Relaxed structures: amorphous Hf0.8Y0.2O1.63N0.18 on GaN

The learned potential PET-MAD made the insulator by melting and quenching. DFT then relaxed each cell, the stacks only partly.

A periodic stack with two interfaces, and hydrogen caps where the channel is cut (Ga120H18Hf32N128O73Y8), relaxed in r2SCAN:
379
Lattice="9.5674 5.5237 0 -9.5674 5.5237 0 0 0 47.5838" pbc="T T T"
Ga -3.13 5.491 -0.002
Ga -4.72 8.234 0.028
Ga -1.559 8.218 0.019
Ga -1.594 2.754 0.055
Ga 6.379 5.498 0.057
Ga -9.532 5.512 0.324
N 0.071 1.849 0.617
N -4.737 4.562 0.642
N 1.632 4.601 0.614
N 4.78 4.571 0.627
N -6.337 7.33 0.645
N 3.202 7.336 0.636
N 6.369 7.346 0.641
N 1.641 10.098 0.593
N -1.554 4.579 0.678
N -3.142 7.342 0.681
N 0.023 7.329 0.653
N -1.562 10.091 0.655
Ga 0.012 1.866 2.615
Ga -7.942 4.586 2.601
Ga -4.772 4.593 2.574
Ga -1.59 4.611 2.598
Ga 1.602 4.612 2.564
Ga 4.769 4.599 2.578
Ga -6.373 7.36 2.584
Ga -3.186 7.359 2.604
Ga 0.005 7.356 2.586
Ga 3.196 7.356 2.57
Ga 6.366 7.37 2.585
Ga -1.607 10.111 2.632
N 0 0 3.237
N -4.784 2.762 3.237
N -1.595 2.762 3.237
N 1.595 2.762 3.237
N 4.784 2.762 3.237
N -6.378 5.524 3.237
N -3.189 5.524 3.237
N 0 5.524 3.237
N 3.189 5.524 3.237
N 6.378 5.524 3.237
N -1.595 8.286 3.237
N 1.595 8.286 3.237
Ga 0 0 5.194
Ga -4.784 2.762 5.194
Ga -1.595 2.762 5.194
Ga 1.595 2.762 5.194
Ga 4.784 2.762 5.194
Ga -6.378 5.524 5.194
Ga -3.189 5.524 5.194
Ga 0 5.524 5.194
Ga 3.189 5.524 5.194
Ga 6.378 5.524 5.194
Ga -1.595 8.286 5.194
Ga 1.595 8.286 5.194
N -3.189 1.841 5.835
N 0 1.841 5.835
N 3.189 1.841 5.835
N -7.973 4.603 5.835
N -4.784 4.603 5.835
N -1.595 4.603 5.835
N 1.595 4.603 5.835
N 4.784 4.603 5.835
N 7.973 4.603 5.835
N -3.189 7.365 5.835
N 0 7.365 5.835
N 3.189 7.365 5.835
Ga -3.189 1.841 7.791
Ga 0 1.841 7.791
Ga 3.189 1.841 7.791
Ga -7.973 4.603 7.791
Ga -4.784 4.603 7.791
Ga -1.595 4.603 7.791
Ga 1.595 4.603 7.791
Ga 4.784 4.603 7.791
Ga 7.973 4.603 7.791
Ga -3.189 7.365 7.791
Ga 0 7.365 7.791
Ga 3.189 7.365 7.791
N 0 0 8.432
N -4.784 2.762 8.432
N -1.595 2.762 8.432
N 1.595 2.762 8.432
N 4.784 2.762 8.432
N -6.378 5.524 8.432
N -3.189 5.524 8.432
N 0 5.524 8.432
N 3.189 5.524 8.432
N 6.378 5.524 8.432
N -1.595 8.286 8.432
N 1.595 8.286 8.432
Ga 0 0 10.389
Ga -4.784 2.762 10.389
Ga -1.595 2.762 10.389
Ga 1.595 2.762 10.389
Ga 4.784 2.762 10.389
Ga -6.378 5.524 10.389
Ga -3.189 5.524 10.389
Ga 0 5.524 10.389
Ga 3.189 5.524 10.389
Ga 6.378 5.524 10.389
Ga -1.595 8.286 10.389
Ga 1.595 8.286 10.389
N -3.189 1.841 11.029
N 0 1.841 11.029
N 3.189 1.841 11.029
N -7.973 4.603 11.029
N -4.784 4.603 11.029
N -1.595 4.603 11.029
N 1.595 4.603 11.029
N 4.784 4.603 11.029
N 7.973 4.603 11.029
N -3.189 7.365 11.029
N 0 7.365 11.029
N 3.189 7.365 11.029
H -3.189 1.841 12.049
H 0 1.841 12.049
H 3.189 1.841 12.049
H -7.973 4.603 12.049
H -1.595 4.603 12.049
H 4.784 4.603 12.049
H -3.189 7.365 12.049
H 0 7.365 12.049
H 3.189 7.365 12.049
H -3.189 1.841 16.009
H 0 1.841 16.009
H 3.189 1.841 16.009
H -7.973 4.603 16.009
H -1.595 4.603 16.009
H 4.784 4.603 16.009
H -3.189 7.365 16.009
H 0 7.365 16.009
H 3.189 7.365 16.009
N -3.189 1.841 17.029
N 0 1.841 17.029
N 3.189 1.841 17.029
N -7.973 4.603 17.029
N -4.784 4.603 17.029
N -1.595 4.603 17.029
N 1.595 4.603 17.029
N 4.784 4.603 17.029
N 7.973 4.603 17.029
N -3.189 7.365 17.029
N 0 7.365 17.029
N 3.189 7.365 17.029
Ga 0 0 17.669
Ga -4.784 2.762 17.669
Ga -1.595 2.762 17.669
Ga 1.595 2.762 17.669
Ga 4.784 2.762 17.669
Ga -6.378 5.524 17.669
Ga -3.189 5.524 17.669
Ga 0 5.524 17.669
Ga 3.189 5.524 17.669
Ga 6.378 5.524 17.669
Ga -1.595 8.286 17.669
Ga 1.595 8.286 17.669
N 0 0 19.626
N -4.784 2.762 19.626
N -1.595 2.762 19.626
N 1.595 2.762 19.626
N 4.784 2.762 19.626
N -6.378 5.524 19.626
N -3.189 5.524 19.626
N 0 5.524 19.626
N 3.189 5.524 19.626
N 6.378 5.524 19.626
N -1.595 8.286 19.626
N 1.595 8.286 19.626
Ga -3.189 1.841 20.266
Ga 0 1.841 20.266
Ga 3.189 1.841 20.266
Ga -7.973 4.603 20.266
Ga -4.784 4.603 20.266
Ga -1.595 4.603 20.266
Ga 1.595 4.603 20.266
Ga 4.784 4.603 20.266
Ga 7.973 4.603 20.266
Ga -3.189 7.365 20.266
Ga 0 7.365 20.266
Ga 3.189 7.365 20.266
N -3.189 1.841 22.223
N 0 1.841 22.223
N 3.189 1.841 22.223
N -7.973 4.603 22.223
N -4.784 4.603 22.223
N -1.595 4.603 22.223
N 1.595 4.603 22.223
N 4.784 4.603 22.223
N 7.973 4.603 22.223
N -3.189 7.365 22.223
N 0 7.365 22.223
N 3.189 7.365 22.223
Ga 0 0 22.863
Ga -4.784 2.762 22.863
Ga -1.595 2.762 22.863
Ga 1.595 2.762 22.863
Ga 4.784 2.762 22.863
Ga -6.378 5.524 22.863
Ga -3.189 5.524 22.863
Ga 0 5.524 22.863
Ga 3.189 5.524 22.863
Ga 6.378 5.524 22.863
Ga -1.595 8.286 22.863
Ga 1.595 8.286 22.863
N 0 0 24.82
N -4.784 2.762 24.82
N -1.595 2.762 24.82
N 1.595 2.762 24.82
N 4.784 2.762 24.82
N -6.378 5.524 24.82
N -3.189 5.524 24.82
N 0 5.524 24.82
N 3.189 5.524 24.82
N 6.378 5.524 24.82
N -1.595 8.286 24.82
N 1.595 8.286 24.82
Ga 3.188 1.852 25.45
Ga 1.581 4.59 25.388
Ga -0.009 7.369 25.446
Ga 3.199 7.381 25.389
Ga -0.014 1.84 25.453
Ga -3.19 1.853 25.51
Ga -4.775 4.6 25.501
Ga -1.579 4.625 25.53
Ga 4.782 4.62 25.451
Ga 7.96 4.606 25.465
Ga -3.209 7.362 25.528
Ga 1.588 10.107 25.514
N 1.546 4.515 27.277
N 3.232 7.423 27.263
N -0.068 1.814 27.381
N 3.156 1.871 27.386
N 7.893 4.626 27.398
N 4.72 4.725 27.386
N -0.074 7.41 27.361
N -3.192 1.918 27.506
N -4.78 4.621 27.478
N -1.528 4.704 27.524
N -3.302 7.398 27.551
N 1.567 10.059 27.557
Ga 3.015 5.585 27.875
Ga 1.515 2.737 27.964
Ga 9.496 5.507 28.04
Ga -6.398 5.558 27.995
Ga -1.644 8.303 28.041
Ga -1.574 2.841 28.113
Ga 4.66 2.933 28.087
Ga 0.191 5.63 28.109
Ga 6.323 5.583 28.093
Ga 1.604 8.067 28.088
Ga 4.723 8.293 28.103
Ga -3.18 5.527 28.226
N 1.724 6.37 29.27
O 1.354 2.583 29.804
O 3.984 3.587 29.78
O -6.258 5.918 29.839
O 9.162 5.643 29.876
O 4.227 8.161 29.944
O -1.537 8.438 29.859
O -1.343 2.984 29.952
O -3.201 5.117 30.048
O 6.239 5.471 29.956
Hf 3.146 2.117 30.79
Y 3.338 6.288 30.768
Hf 7.681 4.497 30.853
Hf -0.084 1.759 31.102
Y -5.118 4.514 31.098
Hf -1.904 4.276 31.551
O -4.97 7.293 32.117
O 1.67 1.856 32.174
O -0.679 5.611 32.274
O 8.976 5.473 32.444
O -1.041 2.756 32.461
O 2.205 6.58 32.453
O -3.59 4.081 32.586
O -2.748 9.298 32.55
O -6.291 4.703 32.97
Hf 0.543 6.501 33.517
Hf -4.168 8.23 33.65
O -0.22 8.283 33.639
Y -7.86 5.913 33.7
Hf -1.229 9.869 34.02
Y -4.713 4.22 34.433
O 3.749 3.337 34.453
O -3.775 6.568 34.712
O 6.564 4.093 35.044
O 1.858 6.163 35.195
O 5.105 7.623 35.239
O 0.23 10.614 35.199
O -0.686 5.918 35.294
O -7.131 6.688 35.663
O -2.872 4.14 35.759
O 2.833 9.069 35.8
Hf -2.486 6.123 36.165
Hf 3.413 7.047 36.153
Hf 2.939 3.078 36.268
O 4.128 5.036 36.608
Hf -7.872 4.951 36.731
Hf 0.673 5.614 36.808
Hf -3.285 2.525 36.888
O -2.299 8.029 36.923
Hf 5.99 4.236 36.973
N 1.157 3.736 37.134
O 6.777 6.127 37.223
O 4.418 2.617 37.59
O -3.701 5.504 37.791
O 2.07 6.748 37.774
O 4.559 7.806 37.881
O -6.383 5.307 38.144
O -0.94 6.088 38.052
N 0.561 9.485 38.183
O 1.073 1.115 38.268
O -1.911 3.158 38.378
Hf -1.029 8.338 38.585
Hf 0.294 2.764 38.903
O 6.978 4.104 38.882
Hf -5.039 6.606 38.896
Hf -2.345 5.006 39.301
Hf 3.114 7.277 39.424
Y 6.854 6.189 39.587
Hf -7.994 5.17 39.688
O -3.214 6.772 39.946
O -0.791 1.455 40.216
O 4.645 6.302 40.273
N 2.642 8.979 40.349
N 1.513 3.417 40.375
O -0.69 8.051 40.537
O -3.707 4.181 40.7
O -0.997 4.803 40.739
N -6.224 6.137 40.705
O 1.673 6.58 40.72
O 4.65 3.263 41.04
O 6.837 5.184 41.527
O 0.586 10.444 41.472
Hf -5.579 4.41 41.642
Y -2.71 8.269 41.55
Hf 2.872 2.443 41.726
Hf 1.05 4.953 41.66
Hf 0.968 8.415 41.855
Hf 4.749 5.162 41.99
Hf -0.647 1.063 42.234
Hf -2.358 4.518 42.38
O 0.952 2.059 42.828
N 2.789 4.404 42.781
N -1.867 2.67 42.926
O 2.735 8.956 43.009
O -4.294 4.652 43.247
O -0.431 4.959 43.19
O -2.47 6.56 43.211
O -0.864 8.62 43.175
O 4.61 6.715 43.281
O 1.148 6.917 43.309
O 5.633 3.977 43.534
O -5.783 7.395 43.498
O 8.307 5.764 43.983
Hf -0.663 6.766 44.319
Hf 3.011 7.462 44.467
Hf -2.179 9.651 44.501
Y 0.022 3.306 44.561
Hf 3.573 3.654 44.628
Y 6.435 7.279 44.559
Hf -4.571 6.155 44.672
O 3.299 5.498 45.601
O 1.941 2.965 45.693
O -0.064 5.408 45.722
O -6.012 5.487 45.749
O 1.614 8.024 45.747
O 4.605 8.069 45.676
O -1.443 8.211 45.745
O -1.561 2.641 45.839
O 6.511 5.368 45.834
O -3.02 5.643 45.785
O -4.632 8.108 45.77
Ga 1.708 2.774 47.546
Ga -6.299 5.498 47.53
Ga 3.211 5.527 47.482
Ga 1.603 8.225 47.539
Ga 4.761 8.27 47.518
Ga 0.019 5.493 47.55

A periodic stack with two interfaces, and hydrogen caps where the channel is cut (Ga120H18Hf32N128O73Y8), relaxed in r2SCAN:
379
Lattice="9.5674 5.5237 0 -9.5674 5.5237 0 0 0 46.5366" pbc="T T T"
Ga -4.723 2.744 0.013
Ga -1.56 2.788 0.001
Ga 4.817 2.823 0.001
Ga -1.555 8.271 0.043
Ga 1.635 2.81 0.145
Ga -6.351 5.563 0.078
Ga -9.535 5.521 0.176
N -4.762 4.61 0.63
N -1.555 4.638 0.616
N 4.806 4.658 0.629
N -3.172 7.393 0.643
N 0.05 7.365 0.593
N 3.215 7.37 0.598
N -1.587 10.124 0.647
N -3.136 1.869 0.693
N 0.034 1.862 0.68
N 3.244 1.885 0.673
N -7.932 4.588 0.661
N 1.616 4.647 0.662
Ga -3.184 1.845 2.607
Ga -0.004 1.85 2.622
Ga -4.777 4.601 2.586
Ga -1.586 4.612 2.571
Ga 1.596 4.622 2.604
Ga 4.784 4.614 2.578
Ga 7.963 4.599 2.605
Ga -6.365 7.37 2.616
Ga -3.189 7.369 2.589
Ga 0.016 7.364 2.555
Ga 3.187 7.367 2.555
Ga 1.605 10.11 2.599
N 0 0 3.237
N -4.784 2.762 3.237
N -1.595 2.762 3.237
N 1.595 2.762 3.237
N 4.784 2.762 3.237
N -6.378 5.524 3.237
N -3.189 5.524 3.237
N 0 5.524 3.237
N 3.189 5.524 3.237
N 6.378 5.524 3.237
N -1.595 8.286 3.237
N 1.595 8.286 3.237
Ga 0 0 5.194
Ga -4.784 2.762 5.194
Ga -1.595 2.762 5.194
Ga 1.595 2.762 5.194
Ga 4.784 2.762 5.194
Ga -6.378 5.524 5.194
Ga -3.189 5.524 5.194
Ga 0 5.524 5.194
Ga 3.189 5.524 5.194
Ga 6.378 5.524 5.194
Ga -1.595 8.286 5.194
Ga 1.595 8.286 5.194
N -3.189 1.841 5.835
N 0 1.841 5.835
N 3.189 1.841 5.835
N -7.973 4.603 5.835
N -4.784 4.603 5.835
N -1.595 4.603 5.835
N 1.595 4.603 5.835
N 4.784 4.603 5.835
N 7.973 4.603 5.835
N -3.189 7.365 5.835
N 0 7.365 5.835
N 3.189 7.365 5.835
Ga -3.189 1.841 7.792
Ga 0 1.841 7.792
Ga 3.189 1.841 7.792
Ga -7.973 4.603 7.792
Ga -4.784 4.603 7.792
Ga -1.595 4.603 7.792
Ga 1.595 4.603 7.792
Ga 4.784 4.603 7.792
Ga 7.973 4.603 7.792
Ga -3.189 7.365 7.792
Ga 0 7.365 7.792
Ga 3.189 7.365 7.792
N 0 0 8.432
N -4.784 2.762 8.432
N -1.595 2.762 8.432
N 1.595 2.762 8.432
N 4.784 2.762 8.432
N -6.378 5.524 8.432
N -3.189 5.524 8.432
N 0 5.524 8.432
N 3.189 5.524 8.432
N 6.378 5.524 8.432
N -1.595 8.286 8.432
N 1.595 8.286 8.432
Ga 0 0 10.389
Ga -4.784 2.762 10.389
Ga -1.595 2.762 10.389
Ga 1.595 2.762 10.389
Ga 4.784 2.762 10.389
Ga -6.378 5.524 10.389
Ga -3.189 5.524 10.389
Ga 0 5.524 10.389
Ga 3.189 5.524 10.389
Ga 6.378 5.524 10.389
Ga -1.595 8.286 10.389
Ga 1.595 8.286 10.389
N -3.189 1.841 11.029
N 0 1.841 11.029
N 3.189 1.841 11.029
N -7.973 4.603 11.029
N -4.784 4.603 11.029
N -1.595 4.603 11.029
N 1.595 4.603 11.029
N 4.784 4.603 11.029
N 7.973 4.603 11.029
N -3.189 7.365 11.029
N 0 7.365 11.029
N 3.189 7.365 11.029
H -3.189 1.841 12.049
H 0 1.841 12.049
H 3.189 1.841 12.049
H -7.973 4.603 12.049
H -1.595 4.603 12.049
H 4.784 4.603 12.049
H -3.189 7.365 12.049
H 0 7.365 12.049
H 3.189 7.365 12.049
H -3.189 1.841 16.009
H 0 1.841 16.009
H 3.189 1.841 16.009
H -7.973 4.603 16.009
H -1.595 4.603 16.009
H 4.784 4.603 16.009
H -3.189 7.365 16.009
H 0 7.365 16.009
H 3.189 7.365 16.009
N -3.189 1.841 17.029
N 0 1.841 17.029
N 3.189 1.841 17.029
N -7.973 4.603 17.029
N -4.784 4.603 17.029
N -1.595 4.603 17.029
N 1.595 4.603 17.029
N 4.784 4.603 17.029
N 7.973 4.603 17.029
N -3.189 7.365 17.029
N 0 7.365 17.029
N 3.189 7.365 17.029
Ga 0 0 17.669
Ga -4.784 2.762 17.669
Ga -1.595 2.762 17.669
Ga 1.595 2.762 17.669
Ga 4.784 2.762 17.669
Ga -6.378 5.524 17.669
Ga -3.189 5.524 17.669
Ga 0 5.524 17.669
Ga 3.189 5.524 17.669
Ga 6.378 5.524 17.669
Ga -1.595 8.286 17.669
Ga 1.595 8.286 17.669
N 0 0 19.626
N -4.784 2.762 19.626
N -1.595 2.762 19.626
N 1.595 2.762 19.626
N 4.784 2.762 19.626
N -6.378 5.524 19.626
N -3.189 5.524 19.626
N 0 5.524 19.626
N 3.189 5.524 19.626
N 6.378 5.524 19.626
N -1.595 8.286 19.626
N 1.595 8.286 19.626
Ga -3.189 1.841 20.266
Ga 0 1.841 20.266
Ga 3.189 1.841 20.266
Ga -7.973 4.603 20.266
Ga -4.784 4.603 20.266
Ga -1.595 4.603 20.266
Ga 1.595 4.603 20.266
Ga 4.784 4.603 20.266
Ga 7.973 4.603 20.266
Ga -3.189 7.365 20.266
Ga 0 7.365 20.266
Ga 3.189 7.365 20.266
N -3.189 1.841 22.223
N 0 1.841 22.223
N 3.189 1.841 22.223
N -7.973 4.603 22.223
N -4.784 4.603 22.223
N -1.595 4.603 22.223
N 1.595 4.603 22.223
N 4.784 4.603 22.223
N 7.973 4.603 22.223
N -3.189 7.365 22.223
N 0 7.365 22.223
N 3.189 7.365 22.223
Ga 0 0 22.863
Ga -4.784 2.762 22.863
Ga -1.595 2.762 22.863
Ga 1.595 2.762 22.863
Ga 4.784 2.762 22.863
Ga -6.378 5.524 22.863
Ga -3.189 5.524 22.863
Ga 0 5.524 22.863
Ga 3.189 5.524 22.863
Ga 6.378 5.524 22.863
Ga -1.595 8.286 22.863
Ga 1.595 8.286 22.863
N 0 0 24.82
N -4.784 2.762 24.82
N -1.595 2.762 24.82
N 1.595 2.762 24.82
N 4.784 2.762 24.82
N -6.378 5.524 24.82
N -3.189 5.524 24.82
N 0 5.524 24.82
N 3.189 5.524 24.82
N 6.378 5.524 24.82
N -1.595 8.286 24.82
N 1.595 8.286 24.82
Ga 7.962 4.599 25.446
Ga 1.593 10.119 25.438
Ga -0.006 1.849 25.461
Ga 3.187 1.85 25.48
Ga -3.191 1.851 25.474
Ga -4.782 4.587 25.451
Ga -1.599 4.593 25.457
Ga 1.588 4.598 25.484
Ga 4.78 4.605 25.459
Ga -3.196 7.367 25.461
Ga -0.006 7.364 25.472
Ga 3.193 7.362 25.488
N -0.036 1.831 27.387
N -4.801 4.546 27.399
N -1.637 4.576 27.383
N 4.752 4.604 27.405
N 7.911 4.583 27.388
N -3.227 7.352 27.408
N -0.042 7.356 27.433
N 6.349 7.378 27.408
N 1.581 10.096 27.373
N 3.174 1.841 27.452
N 1.548 4.575 27.465
N 3.167 7.329 27.458
Ga -6.378 5.486 27.945
Ga 9.516 5.498 27.941
Ga -3.223 5.495 27.971
Ga -0.072 5.504 28.047
Ga 6.341 5.552 28.007
Ga -1.621 2.743 28.129
Ga 1.529 2.717 28.121
Ga 4.782 2.773 28.083
Ga 3.156 5.474 28.053
Ga -1.635 8.287 28.053
Ga 1.55 8.275 28.057
Ga 4.772 8.243 28.152
O 0.061 10.883 29.739
O -6.335 5.362 29.826
O -3.393 5.528 29.85
O 4.821 3.12 29.916
O -0.41 5.414 29.87
O 6.315 5.673 29.858
O 1.621 8.09 29.894
O -1.86 8.237 29.897
N -1.61 2.749 29.999
O 3.093 5.393 30.01
N 1.489 2.599 30.058
N 4.733 8.189 30.114
Hf -8.066 6.12 30.693
Hf 2.996 7.217 30.841
Hf -4.864 4.562 31.037
Hf -1.971 6.445 31.007
Hf 3.119 3.507 31.12
Hf 6.471 4.056 31.133
Hf -2.884 1.77 31.223
Hf -0.219 3.739 31.152
O -6.29 7.11 32.057
O -2.546 7.949 32.248
O 1.613 4.171 32.291
O -0.802 5.456 32.281
O 7.082 5.597 32.295
O 4.794 3.773 32.39
O -6.416 4.429 32.378
O -3.624 5.609 32.397
O 0.654 0.538 32.468
O -1.508 2.809 32.61
O -4.199 2.88 32.595
O 2.596 7.127 32.81
Hf -4.328 7.441 33.196
Hf -7.32 6.186 33.632
Y 0.889 5.662 33.783
Hf 3.7 8.623 33.903
Hf -2.69 3.876 33.986
Y -0.959 0.864 34.653
O -5.875 7.246 34.677
O 1.051 1.755 34.777
O -4.563 4.356 34.777
O -7.227 4.518 34.797
O -1.173 4.825 34.796
O -3.293 7.644 34.778
O -2.641 2.268 35.172
O -0.543 9.722 35.194
O 0.09 7.168 35.408
O 2.956 7.699 35.673
N 1.546 4.65 35.761
Hf -1.842 8.185 35.864
Hf 1.165 8.84 35.903
Hf 2.537 2.864 35.97
Hf -0.331 5.229 36.616
Y -5.765 5.169 36.723
O -0.901 0.994 36.954
O 3.92 3.939 37.036
O -1.774 6.61 37.11
O -2.729 9.262 37.167
O 2.177 1.465 37.274
Y 2.894 5.894 37.271
Y -2.759 2.266 37.451
O -4.163 4.031 37.487
O 1.477 9.827 37.519
O -4.504 6.645 37.561
O -1.545 4.047 37.66
O 0.854 6.186 37.971
Hf 0.585 0.703 38.302
Hf -4.204 8.518 38.324
Hf -2.959 5.486 38.391
O 5.172 7.042 39.089
O 0.124 2.352 39.316
O 2.74 5.806 39.607
O -3.045 7.258 39.58
O 3.864 3.193 39.718
O 6.109 4.425 39.705
O -7.302 5.737 39.768
O -3.712 4.402 40.008
O -1.159 5.422 40.045
Hf 0.704 6.197 40.015
O 9.256 5.345 40.084
O 0.339 8.098 40.059
Hf 4.395 5.099 40.486
Hf 4.859 8.191 40.72
Y -1.842 8.787 40.654
Hf 1.326 9.812 40.83
Y -6.301 7.199 41.081
Hf -0.362 1.994 41.182
O 3.02 8.675 41.217
Hf -2.61 5.119 41.526
O -1.646 3.341 41.885
N 5.109 6.486 42.015
O 1.067 5.94 42.113
O -4.411 6.469 42.139
O 3.512 4.148 42.201
N 1.284 2.497 42.256
O -4.019 3.695 42.431
O -7.502 5.374 42.402
O -1.735 6.82 42.375
O -0.189 9.17 42.368
O -1.351 0.81 42.533
O 6.508 3.799 42.593
Hf 1.714 4.362 43.347
Hf -2.924 2.204 43.483
Y -6.095 3.842 43.532
Hf 4.913 4.971 43.549
Hf 0.208 7.32 43.505
Hf -3.363 7.344 43.597
Hf 8.098 4.71 43.68
Hf 1.436 1.072 43.885
N 1.692 8.251 44.466
O 3.183 5.256 44.614
O 0.31 5.52 44.587
N 6.508 5.735 44.619
O -4.573 2.704 44.723
O -1.589 2.824 44.731
O 4.985 3.05 44.681
O -3.232 5.78 44.725
O -1.464 8.265 44.664
O 0.027 0.026 44.831
O 1.68 2.855 44.824
O -6.537 5.718 44.767
Ga 1.648 8.293 46.348
Ga -3.165 5.533 46.522
Ga 0.04 5.521 46.46
Ga 3.195 5.54 46.498
Ga 6.411 5.593 46.515
